Relaxed structures: Li2HfI6

In Li2HfI6, every Hf atom was replaced by Ti, Zr or Sn. Each began in the structure of Li2HfI6, and the atoms and the lattice relaxed within its symmetry.

Li2HfI6 (R-3), relaxed in HSE06+D3 (VASP):
{"group": "R-3", "cell": {"a": 7.211, "c": 20.964}, "sites": [["Hf", "3a", 0, 0, 0], ["I", "18f", 0.0012, 0.3202, 0.079], ["Li", "6c", 0, 0, 0.3329]]}

Li2HfI6 (R-3), relaxed in vdW-DF3-opt2 (Quantum ESPRESSO):
{"group": "R-3", "cell": {"a": 7.184, "c": 20.263}, "sites": [["Hf", "3a", 0, 0, 0], ["I", "18f", 0.0018, 0.6784, 0.0824], ["Li", "6c", 0, 0, 0.3327]]}

Li2HfI6 (R-3), relaxed in r2SCAN+rVV10+SOC (our DFT code):
{"group": "R-3", "cell": {"a": 7.197, "c": 20.362}, "sites": [["Hf", "3a", 0, 0, 0], ["I", "18f", 0.0019, 0.6795, 0.0818], ["Li", "6c", 0, 0, 0.3327]]}

Li2HfI6 (R-3), relaxed in LDA (SIESTA):
{"group": "R-3", "cell": {"a": 6.996, "c": 19.606}, "sites": [["Hf", "3a", 0, 0, 0], ["I", "18f", 0.0019, 0.6765, 0.0845], ["Li", "6c", 0, 0, 0.3326]]}

Li2TiI6 (R-3), relaxed in rVV10 (our DFT code):
{"group": "R-3", "cell": {"a": 7.145, "c": 19.792}, "sites": [["I", "18f", 0.0037, 0.6849, 0.0829], ["Li", "6c", 0, 0, 0.3317], ["Ti", "3a", 0, 0, 0]]}

Li2TiI6 (R-3), relaxed in r2SCAN+D3(BJ) (our DFT code):
{"group": "R-3", "cell": {"a": 7.104, "c": 19.997}, "sites": [["I", "18f", 0.0032, 0.3166, 0.081], ["Li", "6c", 0, 0, 0.3321], ["Ti", "3a", 0, 0, 0]]}

Li2TiI6 (R-3), relaxed in r2SCAN+rVV10+SOC (our DFT code):
{"group": "R-3", "cell": {"a": 7.106, "c": 19.954}, "sites": [["I", "18f", 0.0033, 0.6865, 0.0813], ["Li", "6c", 0, 0, 0.332], ["Ti", "3a", 0, 0, 0]]}

Li2TiI6 (R-3), relaxed in LDA (SIESTA):
{"group": "R-3", "cell": {"a": 6.925, "c": 19.167}, "sites": [["I", "18f", 0.0038, 0.3204, 0.0843], ["Li", "6c", 0, 0, 0.3317], ["Ti", "3a", 0, 0, 0]]}

Li2ZrI6 (R-3), relaxed in rVV10 (our DFT code):
{"group": "R-3", "cell": {"a": 7.243, "c": 20.223}, "sites": [["I", "18f", 0.0018, 0.6755, 0.0838], ["Li", "6c", 0, 0, 0.3327], ["Zr", "3a", 0, 0, 0]]}

Li2ZrI6 (R-3), relaxed in r2SCAN+D3(BJ) (our DFT code):
{"group": "R-3", "cell": {"a": 7.214, "c": 20.452}, "sites": [["I", "18f", 0.0015, 0.6774, 0.0818], ["Li", "6c", 0, 0, 0.3328], ["Zr", "3a", 0, 0, 0]]}

Li2ZrI6 (R-3), relaxed in r2SCAN+rVV10+SOC (our DFT code):
{"group": "R-3", "cell": {"a": 7.21, "c": 20.382}, "sites": [["I", "18f", 0.0015, 0.6771, 0.0823], ["Li", "6c", 0, 0, 0.3328], ["Zr", "3a", 0, 0, 0]]}

Li2ZrI6 (R-3), relaxed in LDA (SIESTA):
{"group": "R-3", "cell": {"a": 7.009, "c": 19.651}, "sites": [["I", "18f", 0.0014, 0.3276, 0.085], ["Li", "6c", 0, 0, 0.3328], ["Zr", "3a", 0, 0, 0]]}

Li2SnI6 (R-3), relaxed in rVV10 (our DFT code):
{"group": "R-3", "cell": {"a": 7.281, "c": 20.154}, "sites": [["I", "18f", 0.0002, 0.3393, 0.7516], ["Li", "6c", 0, 0, 0.3321], ["Sn", "3a", 0, 0, 0]]}

Li2SnI6 (R-3), relaxed in r2SCAN+D3(BJ) (our DFT code):
{"group": "R-3", "cell": {"a": 7.233, "c": 20.46}, "sites": [["I", "18f", 0.0042, 0.6777, 0.0819], ["Li", "6c", 0, 0, 0.3324], ["Sn", "3a", 0, 0, 0]]}

Li2SnI6 (R-3), relaxed in vdW-DF3-opt2 (Quantum ESPRESSO):
{"group": "R-3", "cell": {"a": 7.221, "c": 20.22}, "sites": [["I", "18f", 0.0026, 0.6616, 0.7503], ["Li", "6c", 0, 0, 0.3321], ["Sn", "3a", 0, 0, 0]]}

Li2SnI6 (R-3), relaxed in r2SCAN+rVV10+SOC (our DFT code):
{"group": "R-3", "cell": {"a": 7.237, "c": 20.383}, "sites": [["I", "18f", 0.0044, 0.6769, 0.0825], ["Li", "6c", 0, 0, 0.3323], ["Sn", "3a", 0, 0, 0]]}

Li2SnI6 (R-3), relaxed in LDA (SIESTA):
{"group": "R-3", "cell": {"a": 7.057, "c": 19.539}, "sites": [["I", "18f", 0.0021, 0.6628, 0.2472], ["Li", "6c", 0, 0, 0.3319], ["Sn", "3a", 0, 0, 0]]}

Li2TiI6 (R-3), held on the lattice of Li2HfI6, relaxed in HSE06+D3 (VASP):
{"group": "R-3", "cell": {"a": 7.211, "c": 20.965}, "sites": [["I", "18f", 0.0019, 0.3108, 0.0765], ["Li", "6c", 0, 0, 0.3327], ["Ti", "3a", 0, 0, 0]]}

Li2TiI6 (R-3), held on the lattice of Li2HfI6, relaxed in rVV10 (our DFT code):
{"group": "R-3", "cell": {"a": 7.235, "c": 20.212}, "sites": [["I", "18f", 0.0032, 0.316, 0.0813], ["Li", "6c", 0, 0, 0.332], ["Ti", "3a", 0, 0, 0]]}

Li2TiI6 (R-3), held on the lattice of Li2HfI6, relaxed in r2SCAN+D3(BJ) (our DFT code):
{"group": "R-3", "cell": {"a": 7.204, "c": 20.45}, "sites": [["I", "18f", 0.0026, 0.3136, 0.0791], ["Li", "6c", 0, 0, 0.3324], ["Ti", "3a", 0, 0, 0]]}

Li2TiI6 (R-3), held on the lattice of Li2HfI6, relaxed in r2SCAN+rVV10+SOC (our DFT code):
{"group": "R-3", "cell": {"a": 7.197, "c": 20.366}, "sites": [["I", "18f", 0.0028, 0.6887, 0.0796], ["Li", "6c", 0, 0, 0.3323], ["Ti", "3a", 0, 0, 0]]}

Li2TiI6 (R-3), held on the lattice of Li2HfI6, relaxed in LDA (SIESTA):
{"group": "R-3", "cell": {"a": 6.996, "c": 19.609}, "sites": [["I", "18f", 0.0032, 0.6852, 0.0826], ["Li", "6c", 0, 0, 0.332], ["Ti", "3a", 0, 0, 0]]}
